Relaxed surfaces of ZrBaAl2O6 (P-1)

Miller indices refer to the conventional cell with roughly a = 5.7 Å, b = 5.7 Å, c = 10.3 Å, alpha = 84.6°, beta = 85.5°, gamma = 120.0°. A slab's termination, or an adsorbate's site, needn't be the most stable one. Unless it was free, the lattice is the bulk crystal's, which may come from another functional.

A (001) slab with F added as an adsorbate (4 Al, 2 Ba, 1 F, 12 O and 2 Zr atoms, net moment 1 μB), relaxed in r2SCAN with the first 11 atoms held:
21
Lattice="5.6765 0 0 2.8337 4.9249 0 0 0 23.6237" pbc="T T F"
Ba 4.674 1.61 6.793
O 3.29 4.025 6.992
O 6.128 4.12 6.993
O 1.744 1.609 7.184
Al 7.522 3.285 7.668
Al 4.682 4.858 7.668
O 4.116 1.608 9.31
O 7.599 3.571 9.4
O 4.76 4.571 9.4
Zr 3.65 0.036 10.562
Zr 3.645 3.18 10.561
O 8.203 4.567 11.661
O 3.245 1.626 11.805
O 5.301 3.724 11.856
O 5.924 1.987 13.215
Al 5.504 0.259 13.277
Al 5.506 3.654 13.749
O 3.992 4.463 14.127
O 6.878 4.702 14.1
Ba 2.658 2.002 14.53
F 5.501 2.764 15.372

A (001) slab with F added as an adsorbate (4 Al, 2 Ba, 1 F, 12 O and 2 Zr atoms, net moment 1 μB), relaxed in r2SCAN with the first 11 atoms held:
21
Lattice="5.6765 0 0 2.8337 4.9249 0 0 0 23.6237" pbc="T T F"
Ba 4.674 1.61 6.793
O 3.29 4.025 6.992
O 6.128 4.12 6.993
O 1.744 1.609 7.184
Al 7.522 3.285 7.668
Al 4.682 4.858 7.668
O 4.116 1.608 9.31
O 7.599 3.571 9.4
O 4.76 4.571 9.4
Zr 3.65 0.036 10.562
Zr 3.645 3.18 10.561
O 5.372 3.586 11.721
O 8.21 4.554 11.721
O 3.213 1.607 11.828
Al 5.474 3.36 13.442
Al 8.311 4.779 13.443
O 5.695 1.607 13.651
O 4.013 3.984 14.153
O 6.851 4.155 14.154
Ba 2.713 1.606 14.669
F 5.28 1.606 15.684

A (001) slab (4 Al, 2 Ba, 12 O and 2 Zr atoms), relaxed in r2SCAN with the first 11 atoms held:
20
Lattice="5.6765 0 0 2.8337 4.9249 0 0 0 23.6237" pbc="T T F"
Ba 4.674 1.61 6.793
O 3.29 4.025 6.992
O 6.128 4.12 6.993
O 1.744 1.609 7.184
Al 7.522 3.285 7.668
Al 4.682 4.858 7.668
O 4.116 1.608 9.31
O 7.599 3.571 9.4
O 4.76 4.571 9.4
Zr 3.65 0.036 10.562
Zr 3.645 3.18 10.561
O 5.369 3.572 11.723
O 8.206 4.569 11.724
O 3.18 1.608 11.814
Al 5.45 3.284 13.455
Al 8.287 4.856 13.455
O 5.56 1.608 13.938
O 4.006 4.025 14.13
O 6.844 4.116 14.131
Ba 2.622 1.607 14.332

A (001) slab (4 Al, 2 Ba, 12 O and 2 Zr atoms), relaxed in HSE06+D4 with the first 11 atoms held:
20
Lattice="5.6765 0 0 2.8337 4.9249 0 0 0 23.6237" pbc="T T F"
Ba 4.674 1.61 6.793
O 3.29 4.025 6.992
O 6.128 4.12 6.993
O 1.744 1.609 7.184
Al 7.522 3.285 7.668
Al 4.682 4.858 7.668
O 4.116 1.608 9.31
O 7.599 3.571 9.4
O 4.76 4.571 9.4
Zr 3.65 0.036 10.562
Zr 3.645 3.18 10.561
O 5.364 3.578 11.707
O 8.202 4.563 11.708
O 3.188 1.608 11.797
Al 5.442 3.284 13.433
Al 8.28 4.856 13.434
O 5.581 1.608 13.896
O 3.985 4 14.103
O 6.823 4.14 14.104
Ba 2.612 1.607 14.276

A (001) slab with F added as an adsorbate (4 Al, 2 Ba, 1 F, 12 O and 2 Zr atoms, net moment 1 μB), relaxed in HSE06+D4 with the first 11 atoms held:
21
Lattice="5.6765 0 0 2.8337 4.9249 0 0 0 23.6237" pbc="T T F"
Ba 4.674 1.61 6.793
O 3.29 4.025 6.992
O 6.128 4.12 6.993
O 1.744 1.609 7.184
Al 7.522 3.285 7.668
Al 4.682 4.858 7.668
O 4.116 1.608 9.31
O 7.599 3.571 9.4
O 4.76 4.571 9.4
Zr 3.65 0.036 10.562
Zr 3.645 3.18 10.561
O 5.37 3.593 11.701
O 8.208 4.547 11.701
O 3.227 1.608 11.819
Al 5.481 3.359 13.413
Al 8.319 4.781 13.414
O 5.739 1.608 13.617
O 4.007 3.96 14.115
O 6.845 4.18 14.116
Ba 2.729 1.607 14.585
F 5.302 1.608 15.598
